Relaxed structures from a DFT study of atomic N adsorbed on bare Mo(110)

They can include metastable forms and reference structures, such as a clean host or a free molecule. Learned potentials proposed many of the starting structures, and made any amorphous part.

A slab (Mo64N), relaxed in r2SCAN+rVV10 with the first 32 atoms held:
65
Lattice="10.8912 0 0 -3.6304 10.2683 0 0 0 24" pbc="T T F"
Mo 0.908 1.284 5
Mo 3.63 1.284 5
Mo 6.353 1.284 5
Mo 9.076 1.284 5
Mo 0 3.851 5
Mo 2.723 3.851 5
Mo 5.446 3.851 5
Mo 8.168 3.851 5
Mo -0.908 6.418 5
Mo 1.815 6.418 5
Mo 4.538 6.418 5
Mo 7.261 6.418 5
Mo -1.815 8.985 5
Mo 0.908 8.985 5
Mo 3.63 8.985 5
Mo 6.353 8.985 5
Mo 0 0 7.223
Mo 2.723 0 7.223
Mo 5.446 0 7.223
Mo 8.168 0 7.223
Mo -0.908 2.567 7.223
Mo 1.815 2.567 7.223
Mo 4.538 2.567 7.223
Mo 7.261 2.567 7.223
Mo -1.815 5.134 7.223
Mo 0.908 5.134 7.223
Mo 3.63 5.134 7.223
Mo 6.353 5.134 7.223
Mo -2.723 7.701 7.223
Mo 0 7.701 7.223
Mo 2.723 7.701 7.223
Mo 5.446 7.701 7.223
Mo 3.628 1.263 9.429
Mo 1.815 6.418 9.447
Mo 7.279 6.426 9.429
Mo 0.909 1.284 9.458
Mo 6.347 1.283 9.465
Mo 9.076 1.283 9.45
Mo 2.725 3.844 9.465
Mo 0 3.853 9.451
Mo 5.445 3.851 9.45
Mo 8.167 3.856 9.465
Mo -0.906 6.416 9.457
Mo 4.545 6.418 9.465
Mo -1.813 8.983 9.459
Mo 0.909 8.983 9.457
Mo 3.629 8.984 9.451
Mo 6.353 8.983 9.458
Mo 5.448 0.004 11.591
Mo 8.166 0.004 11.596
Mo 7.352 2.502 11.594
Mo 1.815 2.563 11.567
Mo 9.978 2.568 11.596
Mo 0.904 5.135 11.593
Mo 9.072 5.13 11.591
Mo 3.558 5.186 11.646
Mo -2.717 7.687 11.585
Mo 0.002 7.699 11.592
Mo 2.721 7.705 11.593
Mo 5.449 7.703 11.567
Mo -3.62 10.261 11.579
Mo -0.892 10.267 11.585
Mo 4.547 2.585 11.658
Mo 6.339 5.12 11.658
N 5.016 4.154 12.721

A slab (Mo64N), relaxed in rev-vdW-DF2 with the first 32 atoms held:
65
Lattice="10.9054 0 0 -3.6351 10.2817 0 0 0 24.0312" pbc="T T F"
Mo 0.909 1.286 5.007
Mo 3.635 1.286 5.007
Mo 6.361 1.286 5.007
Mo 9.088 1.286 5.007
Mo 0 3.856 5.007
Mo 2.727 3.856 5.007
Mo 5.453 3.856 5.007
Mo 8.179 3.856 5.007
Mo -0.909 6.426 5.007
Mo 1.817 6.426 5.007
Mo 4.544 6.426 5.007
Mo 7.27 6.426 5.007
Mo -1.817 8.997 5.007
Mo 0.909 8.997 5.007
Mo 3.635 8.997 5.007
Mo 6.361 8.997 5.007
Mo 0 0 7.232
Mo 2.727 0 7.232
Mo 5.453 0 7.232
Mo 8.179 0 7.232
Mo -0.909 2.57 7.232
Mo 1.817 2.57 7.232
Mo 4.544 2.57 7.232
Mo 7.27 2.57 7.232
Mo -1.817 5.141 7.232
Mo 0.909 5.141 7.232
Mo 3.635 5.141 7.232
Mo 6.361 5.141 7.232
Mo -2.727 7.711 7.232
Mo 0 7.711 7.232
Mo 2.727 7.711 7.232
Mo 5.453 7.711 7.232
Mo 3.637 1.268 9.441
Mo 7.287 6.43 9.441
Mo 0.912 1.285 9.468
Mo 6.355 1.283 9.475
Mo 9.089 1.284 9.459
Mo 2.729 3.849 9.477
Mo 0 3.857 9.461
Mo 5.453 3.855 9.464
Mo 8.179 3.862 9.475
Mo -0.907 6.425 9.467
Mo 1.816 6.427 9.456
Mo 4.551 6.426 9.477
Mo -1.816 8.995 9.47
Mo 0.91 8.995 9.467
Mo 3.634 8.996 9.461
Mo 6.362 8.994 9.468
Mo 2.745 0 11.597
Mo 5.454 0.004 11.605
Mo 7.366 2.502 11.594
Mo -0.903 2.567 11.611
Mo 1.817 2.564 11.58
Mo 0.895 5.145 11.607
Mo 9.084 5.138 11.605
Mo -2.72 7.693 11.597
Mo 0.003 7.709 11.604
Mo 2.718 7.723 11.607
Mo 5.458 7.714 11.58
Mo -3.627 10.276 11.591
Mo 4.549 10.277 11.611
Mo 4.562 2.59 11.676
Mo 6.349 5.117 11.676
Mo 3.553 5.198 11.652
N 4.986 4.185 12.738

A slab (Mo64N), relaxed in vdW-DF2 with the first 32 atoms held:
65
Lattice="11.1831 0 0 -3.7277 10.5435 0 0 0 24.6432" pbc="T T F"
Mo 0.932 1.318 5.134
Mo 3.727 1.318 5.134
Mo 6.523 1.318 5.134
Mo 9.319 1.318 5.134
Mo 0 3.954 5.134
Mo 2.796 3.954 5.134
Mo 5.592 3.954 5.134
Mo 8.387 3.954 5.134
Mo -0.932 6.59 5.134
Mo 1.864 6.59 5.134
Mo 4.66 6.59 5.134
Mo 7.456 6.59 5.134
Mo -1.864 9.226 5.134
Mo 0.932 9.226 5.134
Mo 3.727 9.226 5.134
Mo 6.523 9.226 5.134
Mo 0 0 7.417
Mo 2.796 0 7.417
Mo 5.592 0 7.417
Mo 8.387 0 7.417
Mo -0.932 2.636 7.417
Mo 1.864 2.636 7.417
Mo 4.66 2.636 7.417
Mo 7.456 2.636 7.417
Mo -1.864 5.272 7.417
Mo 0.932 5.272 7.417
Mo 3.727 5.272 7.417
Mo 6.523 5.272 7.417
Mo -2.796 7.907 7.417
Mo 0 7.907 7.417
Mo 2.796 7.907 7.417
Mo 5.592 7.907 7.417
Mo 0.935 1.318 9.713
Mo 3.729 1.299 9.682
Mo 6.514 1.316 9.72
Mo 9.323 1.315 9.699
Mo 2.798 3.947 9.724
Mo -0.001 3.956 9.706
Mo 5.593 3.953 9.708
Mo 8.386 3.963 9.72
Mo -0.931 6.588 9.711
Mo 1.86 6.592 9.697
Mo 4.667 6.59 9.724
Mo 7.473 6.594 9.682
Mo -1.862 9.224 9.714
Mo 0.933 9.225 9.711
Mo 3.725 9.226 9.706
Mo 6.524 9.223 9.713
Mo 2.818 0.003 11.895
Mo 5.586 0.015 11.905
Mo -0.925 2.632 11.912
Mo 1.869 2.623 11.872
Mo 7.575 2.551 11.886
Mo 0.913 5.278 11.91
Mo 9.303 5.272 11.905
Mo 0.005 7.904 11.902
Mo 2.784 7.924 11.91
Mo 5.605 7.907 11.872
Mo 8.392 7.885 11.895
Mo -3.722 10.539 11.886
Mo 4.665 10.538 11.912
Mo 4.678 2.666 11.988
Mo 6.501 5.244 11.988
Mo 3.61 5.355 11.954
N 5.079 4.316 13.034

A slab (Mo64N), relaxed in RPBE with the first 32 atoms held:
65
Lattice="10.9969 0 0 -3.6656 10.3679 0 0 0 24.2328" pbc="T T F"
Mo 0.917 1.297 5.049
Mo 3.665 1.297 5.049
Mo 6.415 1.297 5.049
Mo 9.164 1.297 5.049
Mo 0 3.888 5.049
Mo 2.749 3.888 5.049
Mo 5.499 3.888 5.049
Mo 8.247 3.888 5.049
Mo -0.917 6.48 5.049
Mo 1.833 6.48 5.049
Mo 4.582 6.48 5.049
Mo 7.331 6.48 5.049
Mo -1.833 9.072 5.049
Mo 0.917 9.072 5.049
Mo 3.665 9.072 5.049
Mo 6.415 9.072 5.049
Mo 0 0 7.293
Mo 2.749 0 7.293
Mo 5.499 0 7.293
Mo 8.247 0 7.293
Mo -0.917 2.592 7.293
Mo 1.833 2.592 7.293
Mo 4.582 2.592 7.293
Mo 7.331 2.592 7.293
Mo -1.833 5.184 7.293
Mo 0.917 5.184 7.293
Mo 3.665 5.184 7.293
Mo 6.415 5.184 7.293
Mo -2.749 7.776 7.293
Mo 0 7.776 7.293
Mo 2.749 7.776 7.293
Mo 5.499 7.776 7.293
Mo 3.665 1.278 9.521
Mo 9.164 1.296 9.541
Mo -0.001 3.891 9.543
Mo 5.497 3.889 9.547
Mo -0.916 6.479 9.55
Mo 1.83 6.482 9.539
Mo 7.348 6.486 9.522
Mo 0.917 9.072 9.55
Mo 3.663 9.072 9.543
Mo 0.917 1.297 9.551
Mo 6.406 1.294 9.559
Mo 2.75 3.881 9.559
Mo 8.246 3.897 9.559
Mo 4.589 6.481 9.559
Mo -1.832 9.071 9.552
Mo 6.414 9.071 9.551
Mo 2.769 0.003 11.69
Mo 5.498 0.009 11.7
Mo 7.434 2.519 11.69
Mo -0.913 2.59 11.705
Mo 1.83 2.587 11.673
Mo 0.904 5.188 11.699
Mo 3.583 5.242 11.749
Mo 9.155 5.181 11.7
Mo 0.002 7.774 11.698
Mo 2.741 7.786 11.699
Mo 5.503 7.78 11.673
Mo 8.251 7.756 11.69
Mo -3.658 10.363 11.684
Mo 4.585 10.366 11.705
Mo 4.599 2.626 11.776
Mo 6.388 5.156 11.776
N 5.021 4.225 12.849
